Relaxed structures: P63/mmc Nb2AlC(10-10) on Fm-3m LiF(100)

2 cells of Nb2AlC(10-10) on 11 of LiF(100), with [1-210] along [01-3]; the film is strained by +2.7% and −2.3% in the plane and +0.4% along its normal. The learned potential PET-MAD placed the film on the substrate, for up to three pairs of terminations. DFT then relaxed up to 6 Å on each side of the interface, with the rest of the substrate held and the rest of the film rigid, and the same atoms of each slab alone.

The interface (20 Al, 20 C, 99 F, 99 Li and 40 Nb atoms), relaxed in r2SCAN+rVV10:
278
Lattice="2.8046 5.6093 0 -11.2186 8.4139 0 0 0 44.8" pbc="T T F"
F -1.398 1.402 6.74
F -4.202 4.207 6.74
F -1.398 4.206 6.74
F 1.407 4.207 6.74
F -7.007 7.011 6.74
F -4.202 7.011 6.74
F -1.398 7.011 6.74
F -9.812 9.816 6.74
F -7.007 9.816 6.74
F -4.202 9.816 6.74
F -7.007 12.62 6.74
Li -2.803 2.803 6.822
Li 0.001 2.803 6.822
Li -5.608 5.607 6.822
Li -2.803 5.607 6.822
Li 0.002 5.607 6.822
Li -8.412 8.412 6.822
Li -5.608 8.412 6.822
Li -2.803 8.412 6.822
Li -8.412 11.217 6.822
Li -5.608 11.217 6.822
Li -8.412 14.021 6.822
Li -1.398 1.404 8.756
F -2.802 2.804 8.767
F 0.003 2.804 8.767
Li -4.203 4.209 8.756
Li -1.398 4.209 8.756
Li 1.407 4.209 8.756
F -5.607 5.609 8.767
F -2.802 5.609 8.767
F 0.003 5.609 8.767
Li -7.007 7.013 8.756
Li -4.203 7.013 8.756
Li -1.398 7.013 8.756
F -11.216 8.413 8.767
F -8.411 8.413 8.767
F -5.607 8.413 8.767
F -2.802 8.413 8.767
Li -9.812 9.818 8.756
Li -7.007 9.818 8.756
Li -4.203 9.818 8.756
F -8.411 11.218 8.767
F -5.607 11.218 8.767
Li -7.007 12.623 8.756
Li 0 0 10.756
F -1.402 1.402 10.756
Li -2.805 2.805 10.756
Li 0 2.805 10.756
F -4.207 4.207 10.756
F -1.402 4.207 10.756
F 1.402 4.207 10.756
Li -5.609 5.609 10.756
Li -2.805 5.609 10.756
Li 0 5.609 10.756
F -7.012 7.012 10.756
F -4.207 7.012 10.756
F -1.402 7.012 10.756
Li -8.414 8.414 10.756
Li -5.609 8.414 10.756
Li -2.805 8.414 10.756
F -9.816 9.816 10.756
F -7.012 9.816 10.756
F -4.207 9.816 10.756
Li -8.414 11.219 10.756
Li -5.609 11.219 10.756
F -7.012 12.621 10.756
F 0 0 12.739
Li -1.402 1.402 12.739
F -2.805 2.805 12.739
F 0 2.805 12.739
Li -4.207 4.207 12.739
Li -1.402 4.207 12.739
Li 1.402 4.207 12.739
F -5.609 5.609 12.739
F -2.805 5.609 12.739
F 0 5.609 12.739
Li -7.012 7.012 12.739
Li -4.207 7.012 12.739
Li -1.402 7.012 12.739
F -8.414 8.414 12.739
F -5.609 8.414 12.739
F -2.805 8.414 12.739
Li -9.816 9.816 12.739
Li -7.012 9.816 12.739
Li -4.207 9.816 12.739
F -8.414 11.219 12.739
F -5.609 11.219 12.739
Li -7.012 12.621 12.739
Li 0 0 14.722
F -1.402 1.402 14.722
Li -2.805 2.805 14.722
Li 0 2.805 14.722
F -4.207 4.207 14.722
F -1.402 4.207 14.722
F 1.402 4.207 14.722
Li -5.609 5.609 14.722
Li -2.805 5.609 14.722
Li 0 5.609 14.722
F -7.012 7.012 14.722
F -4.207 7.012 14.722
F -1.402 7.012 14.722
Li -8.414 8.414 14.722
Li -5.609 8.414 14.722
Li -2.805 8.414 14.722
F -9.816 9.816 14.722
F -7.012 9.816 14.722
F -4.207 9.816 14.722
Li -8.414 11.219 14.722
Li -5.609 11.219 14.722
F -7.012 12.621 14.722
F 0 0 16.705
Li -1.402 1.402 16.705
F -2.805 2.805 16.705
F 0 2.805 16.705
Li -4.207 4.207 16.705
Li -1.402 4.207 16.705
Li 1.402 4.207 16.705
F -5.609 5.609 16.705
F -2.805 5.609 16.705
F 0 5.609 16.705
Li -7.012 7.012 16.705
Li -4.207 7.012 16.705
Li -1.402 7.012 16.705
F -8.414 8.414 16.705
F -5.609 8.414 16.705
F -2.805 8.414 16.705
Li -9.816 9.816 16.705
Li -7.012 9.816 16.705
Li -4.207 9.816 16.705
F -8.414 11.219 16.705
F -5.609 11.219 16.705
Li -7.012 12.621 16.705
F -1.381 1.399 18.671
Li -2.787 2.81 18.67
Li 0.031 2.804 18.697
F -4.213 4.202 18.672
F -1.38 4.207 18.683
F 1.416 4.203 18.711
Li -5.629 5.619 18.684
Li -2.805 5.609 18.674
Li 0.021 5.599 18.682
F -7.023 7.015 18.713
F -4.228 7.012 18.685
F -1.396 7.018 18.672
Li -11.198 8.401 18.71
Li -8.416 8.419 18.73
Li -5.639 8.415 18.698
Li -2.822 8.411 18.671
F -9.812 9.812 18.716
F -7.014 9.82 18.717
F -4.226 9.821 18.674
Li -8.411 11.213 18.73
Li -5.628 11.231 18.711
F -7.011 12.621 18.728
Li -1.368 1.403 20.58
F -2.746 2.786 20.632
Li -4.207 4.209 20.604
F -2.805 5.609 20.601
Li -1.399 7.011 20.599
F -2.859 8.438 20.639
Li -4.237 9.814 20.587
F 0.003 2.781 20.718
Li -1.356 4.216 20.664
F -5.66 5.579 20.676
F 0.056 5.638 20.668
Li -4.25 7.003 20.667
F -8.418 8.412 20.734
F -5.61 8.436 20.72
F -8.409 11.221 20.733
F -0.012 0.024 20.753
Li 1.418 4.209 20.756
Li -7.025 7.009 20.757
Li -9.817 9.814 20.764
Li -7.01 9.819 20.764
F -5.595 11.195 20.754
Li -7.011 12.621 20.771
F -4.154 4.189 22.479
F -1.434 7.03 22.454
Li -2.797 2.845 22.563
F -1.314 4.245 22.596
Li -2.792 5.617 22.556
F -4.288 6.974 22.6
Li -2.804 8.358 22.578
F 1.414 4.238 22.732
Li -5.594 5.565 22.676
Li -0.018 5.659 22.668
F -7.02 6.982 22.733
Li -8.419 8.42 22.737
F -9.832 9.82 22.748
F -6.996 9.814 22.748
Li -8.408 11.215 22.74
Li 0.056 2.837 22.79
Li -5.662 8.385 22.789
Li -5.634 11.251 22.832
F -7.011 12.622 22.762
Li -8.388 13.992 22.834
F -1.472 1.478 23.145
F -4.138 9.742 23.14
Al -3.607 4.109 24.991
Al -2.028 7.114 25.041
Nb -2.084 1.826 25.407
Nb -3.541 9.402 25.412
Nb -0.853 4.69 25.579
Nb -4.776 6.533 25.58
C -0.224 2.704 26.068
C 1.155 5.487 26.086
C -6.781 5.74 26.089
C -5.404 8.522 26.067
Nb 0.042 0.839 27.087
Nb 1.444 3.646 27.088
Nb -7.07 7.582 27.089
Nb -5.668 10.387 27.088
Al -1.403 8.432 27.349
Al -2.816 5.606 27.353
Nb -1.449 3.294 27.996
Nb -5.579 5.128 28
Nb -0.05 6.103 27.995
Nb -4.171 7.933 27.993
Al -8.422 9.821 28.006
Al -7.02 12.625 28.006
C -1.011 1.361 28.881
C 0.381 4.178 28.885
C -6.005 7.053 28.885
C -4.615 9.865 28.882
Nb 0.771 2.27 29.793
Al -3.514 4.209 29.805
Nb 2.173 5.071 29.796
Nb -7.798 6.157 29.798
Al -2.109 7.018 29.802
Nb -6.395 8.958 29.794
Nb -2.178 1.914 30.659
Nb -0.775 4.719 30.659
Nb -4.847 6.508 30.656
Al -9.121 8.423 30.662
Nb -3.445 9.312 30.656
Al -7.719 11.228 30.662
C -0.358 2.809 31.554
C -6.669 5.613 31.554
C 1.044 5.613 31.554
C -5.267 8.418 31.554
Nb 0.06 0.897 32.449
Nb 1.462 3.702 32.449
Al -2.809 5.622 32.449
Al -1.406 8.427 32.449
Nb -7.087 7.522 32.453
Nb -5.684 10.327 32.453
Nb -1.468 3.345 33.321
Nb -5.556 5.078 33.319
Nb -0.066 6.15 33.321
Nb -4.154 7.883 33.319
Al -8.421 9.823 33.357
Al -7.019 12.628 33.357
C -1.079 1.436 34.219
C 0.323 4.24 34.219
C -5.948 6.987 34.22
C -4.545 9.791 34.22
Al -3.513 4.215 35.027
Al -2.111 7.02 35.027
Nb 0.75 2.319 35.121
Nb 2.152 5.124 35.121
Nb -7.776 6.104 35.126
Nb -6.373 8.909 35.126
Al -9.12 8.423 35.929
Al -7.718 11.228 35.929
Nb -2.149 1.967 36
Nb -0.747 4.771 36
Nb -4.872 6.454 35.995
Nb -3.47 9.259 35.995
C -0.486 2.915 37.026
C -6.534 5.506 37.018
C 0.916 5.72 37.026
C -5.132 8.31 37.018
Nb 0.018 0.947 37.615
Nb 1.42 3.751 37.615
Nb -7.038 7.478 37.612
Nb -5.636 10.283 37.612
Al -8.417 9.822 38.244
Al -7.014 12.627 38.244

The strained slab of P63/mmc Nb2AlC(10-10) alone (20 Al, 20 C and 40 Nb atoms), relaxed in r2SCAN+rVV10:
80
Lattice="2.8046 5.6093 0 -11.2186 8.4139 0 0 0 26.88" pbc="T T F"
Al -3.508 4.216 6.528
Al -2.105 7.02 6.528
Nb -2.204 1.914 7.377
Nb -0.802 4.718 7.377
Nb -4.811 6.518 7.377
Nb -3.408 9.322 7.378
C -0.278 2.741 7.964
C 1.124 5.545 7.964
C -6.737 5.69 7.965
C -5.335 8.495 7.965
Nb 0.025 0.866 8.954
Nb 1.427 3.671 8.954
Nb -7.041 7.564 8.954
Nb -5.638 10.369 8.954
Al -2.807 5.616 9.097
Al -1.405 8.421 9.097
Nb -1.448 3.31 9.895
Nb -5.567 5.119 9.895
Nb -0.046 6.115 9.895
Nb -4.165 7.924 9.895
Al -8.416 9.825 9.859
Al -7.013 12.629 9.859
C -1.014 1.379 10.763
C 0.388 4.183 10.763
C -6.002 7.052 10.763
C -4.599 9.856 10.763
Nb 0.775 2.275 11.673
Al -3.507 4.214 11.653
Nb 2.177 5.08 11.673
Nb -7.791 6.155 11.674
Al -2.105 7.019 11.653
Nb -6.389 8.96 11.674
Nb -2.172 1.917 12.545
Nb -0.77 4.722 12.545
Nb -4.842 6.511 12.542
Al -9.116 8.426 12.549
Nb -3.44 9.315 12.542
Al -7.714 11.231 12.549
C -0.353 2.812 13.44
C -6.664 5.616 13.44
C 1.049 5.616 13.44
C -5.262 8.421 13.44
Nb 0.065 0.9 14.335
Nb 1.467 3.705 14.335
Al -2.804 5.625 14.335
Nb -7.081 7.525 14.339
Al -1.401 8.43 14.335
Nb -5.679 10.33 14.339
Nb -1.463 3.348 15.207
Nb -5.551 5.081 15.205
Nb -0.061 6.153 15.207
Nb -4.149 7.886 15.205
Al -8.416 9.826 15.243
Al -7.014 12.631 15.243
C -1.074 1.439 16.105
C 0.328 4.243 16.105
C -5.943 6.99 16.106
C -4.54 9.794 16.106
Al -3.508 4.218 16.913
Al -2.106 7.023 16.913
Nb 0.755 2.322 17.008
Nb 2.157 5.127 17.008
Nb -7.77 6.107 17.012
Nb -6.368 8.912 17.012
Al -9.115 8.426 17.815
Al -7.712 11.231 17.815
Nb -2.144 1.97 17.886
Nb -0.742 4.774 17.886
Nb -4.867 6.457 17.881
Nb -3.465 9.262 17.881
C -0.481 2.918 18.912
C -6.529 5.508 18.904
C 0.921 5.723 18.912
C -5.127 8.313 18.904
Nb 0.023 0.949 19.501
Nb 1.425 3.754 19.501
Nb -7.033 7.481 19.498
Nb -5.631 10.286 19.498
Al -8.412 9.825 20.13
Al -7.009 12.63 20.13
